Relaxed structures: Ti2IrAl3

In Ti2IrAl3, one Ir atom in 6 was replaced by Co, Ru or Ag. All runs used one cell of 36 atoms, in which the atoms and the lattice relaxed.

Ti2IrAl3 (P63/mmc), spin-polarized, relaxed in r2SCAN:
{"group": "P6_3/mmc", "cell": {"a": 5.145, "c": 8.112}, "sites": [["Al", "6h", 0.1686, 0.3372, 0.25], ["Ir", "2a", 0, 0, 0], ["Ti", "4f", "1/3", "2/3", 0.5649]]}

Ti2IrAl3 (P63/mmc), spin-polarized, relaxed in PBEsol:
{"group": "P6_3/mmc", "cell": {"a": 5.101, "c": 8.11}, "sites": [["Al", "6h", 0.1692, 0.3383, 0.25], ["Ir", "2a", 0, 0, 0], ["Ti", "4f", "1/3", "2/3", 0.5635]]}

Ti2IrAl3 (P63/mmc), spin-polarized, relaxed in HSE06:
{"group": "P6_3/mmc", "cell": {"a": 5.144, "c": 8.076}, "sites": [["Al", "6h", 0.1686, 0.3371, 0.25], ["Ir", "2a", 0, 0, 0], ["Ti", "4f", "1/3", "2/3", 0.5654]]}

Ti2IrAl3 (P63/mmc), spin-polarized, relaxed in HISS:
{"group": "P6_3/mmc", "cell": {"a": 5.132, "c": 8.05}, "sites": [["Al", "6h", 0.1683, 0.3365, 0.75], ["Ir", "2a", 0, 0, 0], ["Ti", "4f", "1/3", "2/3", 0.0652]]}

Co substituting for Ir in Ti2IrAl3 (P63/mmc), 1 in 6, spin-polarized, relaxed in r2SCAN:
{"group": "P-31m", "cell": {"a": 8.897, "c": 8.075}, "sites": [["Al", "6k", 0, 0.167, 0.7557], ["Al", "12l", 0.1646, 0.4975, 0.75], ["Co", "1a", 0, 0, 0], ["Ir", "1b", 0, 0, 0.5], ["Ir", "2c", "1/3", "2/3", 0], ["Ir", "2d", "1/3", "2/3", 0.5], ["Ti", "6k", 0, 0.3309, 0.0645], ["Ti", "6k", 0, 0.3317, 0.4359]]}

Co substituting for Ir in Ti2IrAl3 (P63/mmc), 1 in 6, spin-polarized, relaxed in PBEsol:
{"group": "P-31m", "cell": {"a": 8.826, "c": 8.061}, "sites": [["Al", "6k", 0, 0.1669, 0.7581], ["Al", "12l", 0.1642, 0.4964, 0.7497], ["Co", "1a", 0, 0, 0], ["Ir", "1b", 0, 0, 0.5], ["Ir", "2c", "1/3", "2/3", 0], ["Ir", "2d", "1/3", "2/3", 0.5], ["Ti", "6k", 0, 0.331, 0.4371], ["Ti", "6k", 0, 0.3336, 0.0631]]}

Co substituting for Ir in Ti2IrAl3 (P63/mmc), 1 in 6, spin-polarized, relaxed in HSE06:
{"group": "P-31m", "cell": {"a": 8.895, "c": 8.067}, "sites": [["Al", "6k", 0, 0.1686, 0.2485], ["Al", "12l", 0.1647, 0.4982, 0.2502], ["Co", "1a", 0, 0, 0], ["Ir", "1b", 0, 0, 0.5], ["Ir", "2c", "1/3", "2/3", 0], ["Ir", "2d", "1/3", "2/3", 0.5], ["Ti", "6k", 0, 0.329, 0.9354], ["Ti", "6k", 0, 0.3315, 0.5643]]}

Co substituting for Ir in Ti2IrAl3 (P63/mmc), 1 in 6, spin-polarized, relaxed in HISS:
{"group": "P-31m", "cell": {"a": 8.889, "c": 8.065}, "sites": [["Al", "6k", 0, 0.1691, 0.7504], ["Al", "12l", 0.1649, 0.4992, 0.7495], ["Co", "1a", 0, 0, 0], ["Ir", "1b", 0, 0, 0.5], ["Ir", "2c", "1/3", "2/3", 0], ["Ir", "2d", "1/3", "2/3", 0.5], ["Ti", "6k", 0, 0.3285, 0.0625], ["Ti", "6k", 0, 0.3314, 0.4371]]}

Ru substituting for Ir in Ti2IrAl3 (P63/mmc), 1 in 6, spin-polarized, relaxed in r2SCAN:
{"group": "P-31m", "cell": {"a": 8.906, "c": 8.116}, "sites": [["Al", "6k", 0, 0.1683, 0.2492], ["Al", "12l", 0.1646, 0.4982, 0.25], ["Ir", "1b", 0, 0, 0.5], ["Ir", "2c", "1/3", "2/3", 0], ["Ir", "2d", "1/3", "2/3", 0.5], ["Ru", "1a", 0, 0, 0], ["Ti", "6k", 0, 0.3323, 0.9349], ["Ti", "6k", 0, 0.3331, 0.5643]]}

Ru substituting for Ir in Ti2IrAl3 (P63/mmc), 1 in 6, spin-polarized, relaxed in PBEsol:
{"group": "P-31m", "cell": {"a": 8.833, "c": 8.115}, "sites": [["Al", "6k", 0, 0.1688, 0.7507], ["Al", "12l", 0.1642, 0.4977, 0.75], ["Ir", "1b", 0, 0, 0.5], ["Ir", "2c", "1/3", "2/3", 0], ["Ir", "2d", "1/3", "2/3", 0.5], ["Ru", "1a", 0, 0, 0], ["Ti", "6k", 0, 0.3319, 0.0631], ["Ti", "6k", 0, 0.3334, 0.4383]]}

Ru substituting for Ir in Ti2IrAl3 (P63/mmc), 1 in 6, spin-polarized, relaxed in HSE06:
{"group": "P-31m", "cell": {"a": 8.904, "c": 8.079}, "sites": [["Al", "6k", 0, 0.1682, 0.7508], ["Al", "12l", 0.1646, 0.4983, 0.7499], ["Ir", "1b", 0, 0, 0.5], ["Ir", "2c", "1/3", "2/3", 0], ["Ir", "2d", "1/3", "2/3", 0.5], ["Ru", "1a", 0, 0, 0], ["Ti", "6k", 0, 0.3322, 0.0661], ["Ti", "6k", 0, 0.3332, 0.4345]]}

Ru substituting for Ir in Ti2IrAl3 (P63/mmc), 1 in 6, spin-polarized, relaxed in HISS:
{"group": "P-31m", "cell": {"a": 8.899, "c": 8.073}, "sites": [["Al", "6k", 0, 0.168, 0.7477], ["Al", "12l", 0.1653, 0.4988, 0.7515], ["Ir", "1b", 0, 0, 0.5], ["Ir", "2c", "1/3", "2/3", 0], ["Ir", "2d", "1/3", "2/3", 0.5], ["Ru", "1a", 0, 0, 0], ["Ti", "6k", 0, 0.3294, 0.0627], ["Ti", "6k", 0, 0.3364, 0.4382]]}

Ag substituting for Ir in Ti2IrAl3 (P63/mmc), 1 in 6, spin-polarized, relaxed in r2SCAN:
{"group": "P-31m", "cell": {"a": 8.945, "c": 8.123}, "sites": [["Ag", "1a", 0, 0, 0], ["Al", "6k", 0, 0.171, 0.7431], ["Al", "12l", 0.1651, 0.4979, 0.7498], ["Ir", "1b", 0, 0, 0.5], ["Ir", "2c", "1/3", "2/3", 0], ["Ir", "2d", "1/3", "2/3", 0.5], ["Ti", "6k", 0, 0.3351, 0.434], ["Ti", "6k", 0, 0.3385, 0.0651]]}

Ag substituting for Ir in Ti2IrAl3 (P63/mmc), 1 in 6, spin-polarized, relaxed in PBEsol:
{"group": "P-31m", "cell": {"a": 8.857, "c": 8.121}, "sites": [["Ag", "1a", 0, 0, 0], ["Al", "6k", 0, 0.1712, 0.7444], ["Al", "12l", 0.1645, 0.4973, 0.7497], ["Ir", "1b", 0, 0, 0.5], ["Ir", "2c", "1/3", "2/3", 0], ["Ir", "2d", "1/3", "2/3", 0.5], ["Ti", "6k", 0, 0.334, 0.4346], ["Ti", "6k", 0, 0.339, 0.0653]]}

Ag substituting for Ir in Ti2IrAl3 (P63/mmc), 1 in 6, spin-polarized, relaxed in HSE06:
{"group": "P-31m", "cell": {"a": 8.95, "c": 8.087}, "sites": [["Ag", "1a", 0, 0, 0], ["Al", "6k", 0, 0.1711, 0.7422], ["Al", "12l", 0.1653, 0.4979, 0.7498], ["Ir", "1b", 0, 0, 0.5], ["Ir", "2c", "1/3", "2/3", 0], ["Ir", "2d", "1/3", "2/3", 0.5], ["Ti", "6k", 0, 0.336, 0.4335], ["Ti", "6k", 0, 0.3392, 0.0656]]}

Ag substituting for Ir in Ti2IrAl3 (P63/mmc), 1 in 6, spin-polarized, relaxed in HISS:
{"group": "P-31m", "cell": {"a": 8.936, "c": 8.073}, "sites": [["Ag", "1a", 0, 0, 0], ["Al", "6k", 0, 0.1712, 0.2566], ["Al", "12l", 0.1654, 0.4988, 0.2508], ["Ir", "1b", 0, 0, 0.5], ["Ir", "2c", "1/3", "2/3", 0], ["Ir", "2d", "1/3", "2/3", 0.5], ["Ti", "6k", 0, 0.3337, 0.565], ["Ti", "6k", 0, 0.3386, 0.9366]]}
